Relaxed structures: F-43m GaP(110) on P21 Te2O5(001)

5 cells of GaP(110) on 4 of Te2O5(001), with [001] along [100]; the film is strained by −1.2% and −2.5% in the plane and +1.0% along its normal. The learned potential PET-MAD placed the film on the substrate, for up to three pairs of terminations. DFT then relaxed up to 6 Å on each side of the interface, with the rest of the substrate held and the rest of the film rigid, and the same atoms of each slab alone.

The interface (50 Ga, 120 O, 50 P and 48 Te atoms), relaxed in r2SCAN+rVV10:
268
Lattice="0 5.3706 0 -18.7231 0 0 0 0 56" pbc="T T F"
O -16.961 0.84 7.016
O -12.28 0.84 7.016
O -7.599 0.84 7.016
O -2.918 0.84 7.016
Te -18.451 1.297 7.901
Te -13.77 1.297 7.901
Te -9.09 1.297 7.901
Te -4.409 1.297 7.901
O -17.772 2.681 9.129
O -13.092 2.681 9.129
O -8.411 2.681 9.129
O -3.73 2.681 9.129
O -18.301 5.297 9.283
O -13.62 5.297 9.283
O -8.939 5.297 9.283
O -4.258 5.297 9.283
O -15.724 1.237 10.101
O -11.043 1.237 10.101
O -6.363 1.237 10.101
O -1.682 1.237 10.101
O -15.654 3.908 10.138
O -10.973 3.908 10.138
O -6.292 3.908 10.138
O -1.611 3.908 10.138
Te -16.894 2.623 10.813
Te -12.213 2.623 10.813
Te -7.532 2.623 10.813
Te -2.852 2.623 10.813
Te -14.571 5.284 10.961
Te -9.89 5.284 10.961
Te -5.209 5.284 10.961
Te -0.529 5.284 10.961
O -17.99 3.983 11.633
O -13.309 3.983 11.633
O -8.628 3.983 11.633
O -3.947 3.983 11.633
O -18.047 1.296 11.658
O -13.367 1.296 11.658
O -8.686 1.296 11.658
O -4.005 1.296 11.658
O -15.928 2.541 12.473
O -11.248 2.541 12.473
O -6.567 2.541 12.473
O -1.886 2.541 12.473
O -15.398 5.239 12.654
O -10.717 5.239 12.654
O -6.036 5.239 12.654
O -1.356 5.239 12.654
Te -16.373 1.25 13.834
Te -11.693 1.25 13.834
Te -7.012 1.25 13.834
Te -2.331 1.25 13.834
O -14.731 1.565 14.67
O -10.05 1.565 14.67
O -5.369 1.565 14.67
O -0.688 1.565 14.67
O -17.071 2.97 14.768
O -12.39 2.97 14.768
O -7.709 2.97 14.768
O -3.029 2.97 14.768
Te -18.714 3.286 15.604
Te -14.033 3.286 15.604
Te -9.352 3.286 15.604
Te -4.672 3.286 15.604
O -17.738 4.667 16.784
O -13.058 4.667 16.784
O -8.377 4.667 16.784
O -3.696 4.667 16.784
O -18.285 2.013 16.966
O -13.604 2.013 16.966
O -8.923 2.013 16.966
O -4.242 2.013 16.966
O -15.672 0.617 17.805
O -10.992 0.617 17.805
O -6.311 0.617 17.805
O -1.63 0.617 17.805
O -15.659 3.296 17.767
O -10.978 3.296 17.767
O -6.297 3.296 17.767
O -1.616 3.296 17.767
Te -16.887 4.66 18.436
Te -12.207 4.66 18.436
Te -7.526 4.66 18.436
Te -2.845 4.66 18.436
Te -14.547 1.944 18.629
Te -9.866 1.944 18.629
Te -5.186 1.944 18.629
Te -0.505 1.944 18.629
O -18.013 0.617 19.26
O -13.332 0.617 19.26
O -8.651 0.617 19.26
O -3.97 0.617 19.26
O -17.999 3.308 19.298
O -13.318 3.308 19.298
O -8.637 3.308 19.298
O -3.957 3.308 19.298
O -15.944 4.591 20.099
O -11.264 4.591 20.099
O -6.583 4.591 20.099
O -1.902 4.591 20.099
O -15.398 1.937 20.282
O -10.717 1.937 20.282
O -6.036 1.937 20.282
O -1.356 1.937 20.282
Te -16.373 3.318 21.461
Te -11.693 3.318 21.461
Te -7.012 3.318 21.461
Te -2.331 3.318 21.461
O -14.731 3.634 22.297
O -10.05 3.634 22.297
O -5.369 3.634 22.297
O -0.688 3.634 22.297
O -17.071 5.039 22.395
O -12.39 5.039 22.395
O -7.709 5.039 22.395
O -3.029 5.039 22.395
Te -18.714 5.354 23.231
Te -14.033 5.354 23.231
Te -9.352 5.354 23.231
Te -4.672 5.354 23.231
O -17.803 1.349 24.443
O -13.072 1.364 24.418
O -8.406 1.315 24.525
O -3.743 1.325 24.478
O -18.297 4.041 24.564
O -4.292 4.044 24.589
O -13.628 4.052 24.566
O -8.972 4.063 24.613
O -15.793 5.258 25.341
O -15.693 2.59 25.387
O -1.659 2.617 25.422
O -1.685 5.278 25.381
O -11.002 2.635 25.474
O -6.362 2.639 25.539
O -11.068 5.303 25.458
O -6.357 5.303 25.494
Te -16.935 1.3 26.096
Te -12.263 1.343 26.101
Te -2.867 1.289 26.136
Te -7.577 1.29 26.218
Te -14.634 3.964 26.187
Te -0.54 3.952 26.206
Te -9.902 3.986 26.299
Te -5.199 3.964 26.276
O -13.531 0.026 26.847
O -18.027 2.675 26.894
O -13.374 2.73 26.887
O -3.977 2.652 26.938
O -18.1 5.325 26.914
O -8.705 2.667 26.986
O -8.74 5.331 27.047
O -3.989 5.304 26.973
O -16.004 1.2 27.724
O -1.872 1.22 27.738
O -11.508 1.198 27.827
O -6.608 1.262 27.862
O -15.481 3.861 27.902
O -1.374 3.867 27.926
O -10.831 3.896 27.973
O -6.005 3.942 28.029
Te -12.109 5.004 28.945
Te -16.444 5.088 29.051
Te -2.062 5.167 29.17
Te -6.446 5.285 29.344
O -4.739 0.551 29.779
O -0.407 0.34 29.852
O -14.922 0.272 29.971
O -10.939 0.288 30.198
P -16.945 2.947 30.997
P -2.118 2.981 31
P -9.53 3.159 31.031
P -13.142 2.991 31.053
Ga -4.125 1.731 31.205
Ga -0.191 1.677 31.217
P -5.911 3.176 31.156
Ga -15.013 1.655 31.308
Ga -11.27 1.695 31.454
Ga -7.789 1.965 31.702
Ga -17.006 4.214 33.033
Ga -2.069 4.244 33.039
P -0.17 0.249 33.102
P -3.916 0.327 33.105
Ga -13.251 4.212 33.067
Ga -9.564 4.244 33.114
P -15.13 0.232 33.167
P -7.682 0.269 33.234
Ga -5.778 4.328 33.196
P -11.407 0.254 33.265
P -2.041 2.973 35.046
Ga -15.157 1.561 35.089
Ga -11.426 1.593 35.141
Ga -7.683 1.617 35.149
Ga -3.901 1.591 35.093
Ga -0.174 1.559 35.065
P -17.032 2.95 35.05
P -13.297 2.954 35.08
P -9.549 2.966 35.099
P -5.783 2.957 35.095
P -15.157 0.262 37.033
P -11.412 0.262 37.033
P -7.668 0.262 37.033
P -3.923 0.262 37.033
P -0.178 0.262 37.033
Ga -17.029 4.262 37.033
Ga -13.285 4.262 37.033
Ga -9.54 4.262 37.033
Ga -5.795 4.262 37.033
Ga -2.051 4.262 37.033
Ga -15.157 1.577 38.974
Ga -11.412 1.577 38.974
Ga -7.668 1.577 38.974
Ga -3.923 1.577 38.974
Ga -0.178 1.577 38.974
P -17.029 2.947 38.974
P -13.285 2.947 38.974
P -9.54 2.947 38.974
P -5.795 2.947 38.974
P -2.051 2.947 38.974
P -15.157 0.262 40.915
P -11.412 0.262 40.915
P -7.668 0.262 40.915
P -3.923 0.262 40.915
P -0.178 0.262 40.915
Ga -17.029 4.262 40.915
Ga -13.285 4.262 40.915
Ga -9.54 4.262 40.915
Ga -5.795 4.262 40.915
Ga -2.051 4.262 40.915
Ga -15.157 1.577 42.855
Ga -11.412 1.577 42.855
Ga -7.668 1.577 42.855
Ga -3.923 1.577 42.855
Ga -0.178 1.577 42.855
P -17.029 2.947 42.855
P -13.285 2.947 42.855
P -9.54 2.947 42.855
P -5.795 2.947 42.855
P -2.051 2.947 42.855
P -15.158 0.286 44.811
P -11.414 0.286 44.811
P -7.669 0.286 44.811
P -3.925 0.286 44.811
P -0.18 0.286 44.811
Ga -17.029 4.28 44.767
Ga -13.284 4.28 44.767
Ga -9.54 4.28 44.767
Ga -5.795 4.28 44.767
Ga -2.05 4.28 44.767
P -17.031 2.947 46.704
P -13.286 2.947 46.704
P -9.542 2.947 46.704
P -5.797 2.947 46.704
P -2.053 2.947 46.704
Ga -15.157 1.573 46.812
Ga -11.412 1.573 46.812
Ga -7.668 1.573 46.812
Ga -3.923 1.573 46.812
Ga -0.178 1.573 46.812
Ga -17.033 4.643 48.272
Ga -13.289 4.643 48.272
Ga -9.544 4.643 48.272
Ga -5.8 4.643 48.272
Ga -2.055 4.643 48.272
P -15.161 0.43 48.896
P -11.417 0.43 48.896
P -7.672 0.43 48.896
P -3.928 0.43 48.896
P -0.183 0.43 48.896

The strained slab of F-43m GaP(110) alone (50 Ga and 50 P atoms), relaxed in r2SCAN+rVV10:
100
Lattice="0 5.3706 0 -18.7231 0 0 0 0 32" pbc="T T F"
P -17.089 3.066 7.04
P -13.345 3.066 7.04
P -9.6 3.066 7.039
P -5.855 3.066 7.039
P -2.111 3.066 7.039
Ga -15.217 1.91 7.67
Ga -11.472 1.91 7.67
Ga -7.727 1.91 7.67
Ga -3.983 1.91 7.67
Ga -0.238 1.91 7.67
Ga -17.088 4.197 9.123
Ga -13.343 4.197 9.123
Ga -9.598 4.197 9.123
Ga -5.854 4.197 9.123
Ga -2.109 4.197 9.123
P -15.215 0.205 9.227
P -11.471 0.205 9.226
P -7.726 0.205 9.226
P -3.981 0.205 9.226
P -0.237 0.205 9.226
P -17.088 2.915 11.126
P -13.343 2.915 11.126
P -9.598 2.915 11.126
P -5.854 2.915 11.126
P -2.109 2.915 11.126
Ga -15.216 1.536 11.17
Ga -11.471 1.536 11.17
Ga -7.726 1.536 11.17
Ga -3.982 1.536 11.17
Ga -0.237 1.536 11.17
P -15.216 0.207 13.088
P -11.472 0.207 13.088
P -7.727 0.207 13.088
P -3.982 0.207 13.088
P -0.238 0.207 13.088
Ga -17.088 4.208 13.089
Ga -13.344 4.208 13.089
Ga -9.599 4.208 13.089
Ga -5.855 4.208 13.089
Ga -2.11 4.208 13.089
Ga -15.216 1.523 15.029
Ga -11.472 1.523 15.029
Ga -7.727 1.523 15.029
Ga -3.982 1.523 15.029
Ga -0.238 1.523 15.029
P -17.089 2.893 15.029
P -13.344 2.893 15.029
P -9.599 2.893 15.029
P -5.855 2.893 15.029
P -2.11 2.893 15.029
P -15.216 0.207 16.97
P -11.472 0.207 16.97
P -7.727 0.207 16.97
P -3.982 0.207 16.97
P -0.238 0.207 16.97
Ga -17.088 4.208 16.97
Ga -13.344 4.208 16.97
Ga -9.599 4.208 16.97
Ga -5.855 4.208 16.97
Ga -2.11 4.208 16.97
Ga -15.216 1.523 18.911
Ga -11.472 1.523 18.911
Ga -7.727 1.523 18.911
Ga -3.982 1.523 18.911
Ga -0.238 1.523 18.911
P -17.089 2.893 18.911
P -13.344 2.893 18.911
P -9.599 2.893 18.911
P -5.855 2.893 18.911
P -2.11 2.893 18.911
Ga -17.088 4.226 20.822
Ga -13.344 4.226 20.822
Ga -9.599 4.226 20.822
Ga -5.854 4.226 20.822
Ga -2.11 4.226 20.822
P -15.218 0.232 20.866
P -11.473 0.232 20.866
P -7.728 0.232 20.866
P -3.984 0.232 20.866
P -0.239 0.232 20.866
P -17.09 2.892 22.76
P -13.346 2.892 22.76
P -9.601 2.892 22.76
P -5.856 2.892 22.76
P -2.112 2.892 22.76
Ga -15.216 1.518 22.867
Ga -11.472 1.518 22.867
Ga -7.727 1.518 22.867
Ga -3.982 1.518 22.867
Ga -0.238 1.518 22.867
Ga -17.093 4.588 24.327
Ga -13.348 4.588 24.327
Ga -9.603 4.588 24.327
Ga -5.859 4.588 24.327
Ga -2.114 4.588 24.327
P -15.221 0.375 24.951
P -11.476 0.375 24.951
P -7.732 0.375 24.951
P -3.987 0.375 24.951
P -0.242 0.375 24.951
